Relaxed surfaces of CaRuO3 (Pnma)

Miller indices refer to the conventional cell with roughly a = 5.5 Å, b = 7.6 Å, c = 5.3 Å. A slab's termination, or an adsorbate's site, needn't be the most stable one. Unless it was free, the lattice is the bulk crystal's, which may come from another functional.

A (121) slab (16 Ca, 48 O and 16 Ru atoms, net moment 32 μB), relaxed in r2SCAN:
80
Lattice="7.6983 0 0 -0.2975 10.8523 0 0 0 25.4941" pbc="T T F"
O 7.208 9.277 7.625
O 3.686 1.642 7.723
O 7.514 3.71 7.725
O 4.013 7.035 7.709
O 1.922 5.357 8.134
Ca 1.882 2.887 8.446
Ca 5.614 2.803 8.592
Ru 0.064 5.251 8.731
Ca 2.075 8.047 8.713
O 1.784 10.324 8.655
Ru -0.203 10.673 8.724
Ru 3.943 0.135 8.758
O 5.924 0.532 8.777
Ru 3.797 5.545 8.76
Ca 5.817 7.916 8.84
O 5.768 5.372 9.127
O 0.196 7.075 9.59
O 3.587 3.765 9.731
O 4.078 9.209 9.679
O 0.607 1.539 9.787
O 3.191 6.58 10.27
O 0.499 4.357 10.368
O 7.234 9.771 10.409
O 3.726 0.944 10.473
O 5.93 2.715 10.867
Ca 5.807 0.197 11.241
Ca 1.791 0.097 11.306
O 5.759 7.561 11.313
Ru -0.012 8.085 11.35
Ru 0.154 2.675 11.378
Ru 4.001 2.694 11.383
Ru 3.835 8.109 11.353
O 1.89 8.645 11.354
Ca 6.152 5.271 11.504
Ca 2.172 5.169 11.716
O 2.081 2.667 11.91
O 4.258 4.402 12.395
O 7.539 1.03 12.489
O 0.421 6.468 12.474
O 4.308 9.639 12.552
O 7.388 3.833 12.942
O 4.455 1.59 13.005
O 3.577 7.004 13.021
O 7.438 9.07 13.099
O 1.917 10.805 13.584
Ca 1.826 8.303 13.778
Ca 5.544 8.201 13.991
O 2.108 4.827 14.14
Ru 0.163 5.363 14.141
Ru 4.01 5.386 14.144
Ru -0.003 10.778 14.111
Ru 3.844 10.797 14.116
Ca 2.504 2.522 14.188
O 5.938 5.911 14.181
Ca 6.187 2.423 14.253
O 5.767 10.757 14.627
O 0.57 1.676 15.021
O 4.462 3.701 15.085
O 3.499 9.115 15.126
O 0.807 6.892 15.225
O 3.689 1.08 15.707
O -0.08 4.263 15.815
O 0.411 9.706 15.763
O 3.802 6.397 15.904
O 5.929 8.1 16.367
O 6.069 2.087 16.717
Ru 0.352 2.485 16.736
Ca 5.879 5.556 16.654
Ru 0.201 7.927 16.734
Ru 4.2 2.799 16.77
O 2.213 3.148 16.839
Ca 1.923 5.425 16.781
Ru 3.934 8.221 16.763
Ca 6.082 10.669 16.902
Ca 2.116 10.585 17.049
O 2.076 8.115 17.361
O 0.609 0.978 17.771
O -0.015 6.437 17.785
O 4.183 9.762 17.769
O 4.488 4.195 17.87

A (121) slab with OH added as an adsorbate (16 Ca, 1 H, 49 O and 16 Ru atoms, net moment 33 μB), relaxed in r2SCAN with the first 40 atoms held:
82
Lattice="7.6983 0 0 -0.2975 10.8523 0 0 0 25.4941" pbc="T T F"
O 7.208 9.277 6.375
O 3.686 1.642 6.473
O 7.514 3.71 6.475
O 4.013 7.035 6.459
O 1.922 5.357 6.884
Ca 1.882 2.887 7.196
Ca 5.614 2.803 7.342
O 1.784 10.324 7.405
Ru 3.943 0.135 7.508
O 5.924 0.532 7.527
Ru 0.064 5.251 7.481
Ru 3.797 5.545 7.51
Ca 2.075 8.047 7.463
Ru -0.203 10.673 7.474
Ca 5.817 7.916 7.59
O 5.768 5.372 7.877
O 0.196 7.075 8.34
O 4.078 9.209 8.429
O 0.607 1.539 8.537
O 3.587 3.765 8.481
O 3.191 6.58 9.02
O 0.499 4.357 9.118
O 3.726 0.944 9.223
O 7.234 9.771 9.159
O 5.93 2.715 9.617
Ca 5.807 0.197 9.991
Ca 1.791 0.097 10.056
Ru 0.154 2.675 10.128
Ru 4.001 2.694 10.133
O 5.759 7.561 10.063
Ru -0.012 8.085 10.1
Ru 3.835 8.109 10.103
O 1.89 8.645 10.104
Ca 6.152 5.271 10.254
Ca 2.172 5.169 10.466
O 2.081 2.667 10.66
O 4.258 4.402 11.145
O 7.539 1.03 11.239
O 0.421 6.468 11.224
O 4.308 9.639 11.302
O 7.396 3.839 11.691
O 4.447 1.582 11.765
O 3.557 6.997 11.758
O 7.439 9.089 11.839
O 1.921 10.804 12.325
Ca 1.803 8.291 12.569
Ca 5.561 8.194 12.73
Ca 2.497 2.516 12.948
O 2.095 4.847 12.883
Ru 0.155 5.364 12.864
Ru 4.008 5.385 12.88
O 5.921 5.894 12.876
Ru -0.003 10.78 12.864
Ru 3.84 10.791 12.897
Ca 6.179 2.407 13.004
O 5.768 10.754 13.415
O 0.555 1.687 13.765
O 4.449 3.688 13.817
O 3.546 9.085 13.843
O 0.628 6.916 13.972
O 3.642 1.042 14.497
O -0.114 4.292 14.525
O 0.474 9.736 14.487
O 3.814 6.401 14.62
O 5.949 8.084 15.074
Ca 5.884 5.585 15.393
O 6.067 2.084 15.468
Ru 0.356 2.541 15.461
Ru 4.199 2.792 15.501
O 2.218 3.221 15.512
Ca 1.896 5.492 15.49
Ru 3.954 8.221 15.495
Ru 0.186 7.997 15.55
Ca 6.156 10.644 15.786
Ca 2.023 10.518 16.009
O 2.11 8.019 16.066
O -0.028 6.455 16.543
O 4.171 9.737 16.527
O 0.664 1.148 16.574
O 4.513 4.186 16.596
O -0.09 9.296 17.066
H -0.136 8.8 17.888

A (121) slab with O2H added as an adsorbate (16 Ca, 1 H, 50 O and 16 Ru atoms, net moment 33 μB), relaxed in r2SCAN with the first 40 atoms held:
83
Lattice="7.6983 0 0 -0.2975 10.8523 0 0 0 25.4941" pbc="T T F"
O 7.208 9.277 6.375
O 3.686 1.642 6.473
O 7.514 3.71 6.475
O 4.013 7.035 6.459
O 1.922 5.357 6.884
Ca 1.882 2.887 7.196
Ca 5.614 2.803 7.342
O 1.784 10.324 7.405
Ru 3.943 0.135 7.508
O 5.924 0.532 7.527
Ru 0.064 5.251 7.481
Ru 3.797 5.545 7.51
Ca 2.075 8.047 7.463
Ru -0.203 10.673 7.474
Ca 5.817 7.916 7.59
O 5.768 5.372 7.877
O 0.196 7.075 8.34
O 4.078 9.209 8.429
O 0.607 1.539 8.537
O 3.587 3.765 8.481
O 3.191 6.58 9.02
O 0.499 4.357 9.118
O 3.726 0.944 9.223
O 7.234 9.771 9.159
O 5.93 2.715 9.617
Ca 5.807 0.197 9.991
Ca 1.791 0.097 10.056
Ru 0.154 2.675 10.128
Ru 4.001 2.694 10.133
O 5.759 7.561 10.063
Ru -0.012 8.085 10.1
Ru 3.835 8.109 10.103
O 1.89 8.645 10.104
Ca 6.152 5.271 10.254
Ca 2.172 5.169 10.466
O 2.081 2.667 10.66
O 4.258 4.402 11.145
O 7.539 1.03 11.239
O 0.421 6.468 11.224
O 4.308 9.639 11.302
O 7.397 3.837 11.69
O 4.446 1.582 11.765
O 3.558 6.994 11.756
O 7.442 9.089 11.843
O 1.923 10.808 12.325
Ca 1.804 8.287 12.565
Ca 5.56 8.191 12.718
Ca 2.496 2.516 12.946
O 2.093 4.847 12.88
Ru 0.154 5.362 12.866
Ru 4.006 5.384 12.882
O 5.923 5.89 12.879
Ru -0.003 10.785 12.866
Ru 3.839 10.791 12.896
Ca 6.176 2.411 13.003
O 5.765 10.757 13.417
O 0.552 1.693 13.762
O 4.441 3.686 13.815
O 3.545 9.082 13.837
O 0.643 6.907 13.98
O 3.642 1.044 14.499
O -0.112 4.293 14.534
O 0.476 9.753 14.49
O 3.813 6.396 14.626
O 5.954 8.077 15.048
Ca 5.899 5.6 15.407
O 6.065 2.091 15.467
Ru 0.355 2.539 15.461
Ru 4.195 2.8 15.502
O 2.214 3.221 15.527
Ca 1.887 5.503 15.514
Ru 0.191 8.02 15.532
Ru 3.962 8.217 15.487
Ca 6.137 10.664 15.783
Ca 2.047 10.526 16.016
O 2.11 8.031 16.05
O 4.182 9.733 16.513
O 0.653 1.123 16.552
O 4.511 4.196 16.588
O -0.033 6.483 16.587
O -0.106 9.233 17.053
H 0.034 7.665 18.077
O 0.039 8.615 18.34

A (121) slab with O2H added as an adsorbate (16 Ca, 1 H, 50 O and 16 Ru atoms, net moment 29 μB), relaxed in r2SCAN with the first 40 atoms held:
83
Lattice="7.6983 0 0 -0.2975 10.8523 0 0 0 25.4941" pbc="T T F"
O 7.208 9.277 6.375
O 3.686 1.642 6.473
O 7.514 3.71 6.475
O 4.013 7.035 6.459
O 1.922 5.357 6.884
Ca 1.882 2.887 7.196
Ca 5.614 2.803 7.342
O 1.784 10.324 7.405
Ru 3.943 0.135 7.508
O 5.924 0.532 7.527
Ru 0.064 5.251 7.481
Ru 3.797 5.545 7.51
Ca 2.075 8.047 7.463
Ru -0.203 10.673 7.474
Ca 5.817 7.916 7.59
O 5.768 5.372 7.877
O 0.196 7.075 8.34
O 4.078 9.209 8.429
O 0.607 1.539 8.537
O 3.587 3.765 8.481
O 3.191 6.58 9.02
O 0.499 4.357 9.118
O 3.726 0.944 9.223
O 7.234 9.771 9.159
O 5.93 2.715 9.617
Ca 5.807 0.197 9.991
Ca 1.791 0.097 10.056
Ru 0.154 2.675 10.128
Ru 4.001 2.694 10.133
O 5.759 7.561 10.063
Ru -0.012 8.085 10.1
Ru 3.835 8.109 10.103
O 1.89 8.645 10.104
Ca 6.152 5.271 10.254
Ca 2.172 5.169 10.466
O 2.081 2.667 10.66
O 4.258 4.402 11.145
O 7.539 1.03 11.239
O 0.421 6.468 11.224
O 4.308 9.639 11.302
O 7.382 3.839 11.684
O 4.453 1.61 11.767
O 3.572 6.978 11.758
O 7.445 9.076 11.848
O 1.927 10.804 12.329
Ca 1.87 8.348 12.561
Ca 5.538 8.211 12.751
Ca 2.509 2.557 12.934
O 2.086 4.832 12.879
Ru 0.147 5.369 12.878
Ru 4.005 5.391 12.874
O 5.936 5.91 12.915
Ru -0.004 10.786 12.856
Ru 3.861 10.805 12.868
Ca 6.154 2.499 13.036
O 5.775 10.789 13.376
O 0.564 1.708 13.728
O 0.748 6.929 13.929
O 3.541 9.17 13.941
O 4.447 3.794 14.008
O 3.616 1.101 14.438
O 3.765 6.415 14.531
O 0.428 9.724 14.511
O 7.578 4.263 14.554
O 5.958 8.118 15.062
O 6.121 2.059 15.416
Ca 5.802 5.57 15.422
Ru 0.362 2.47 15.455
O 2.181 3.161 15.538
Ca 1.89 5.452 15.472
Ru 0.217 7.925 15.473
Ru 4.143 2.617 15.619
Ru 3.993 8.134 15.598
Ca 6.095 10.639 15.667
Ca 2.168 10.524 15.835
O 2.054 8.123 16.1
O 0.651 0.975 16.483
O -0.032 6.414 16.481
O 4.213 9.724 16.536
O 3.764 5.634 17.098
O 4.577 6.885 17.05
O 4.235 2.608 17.316
H 3.852 5.395 18.031
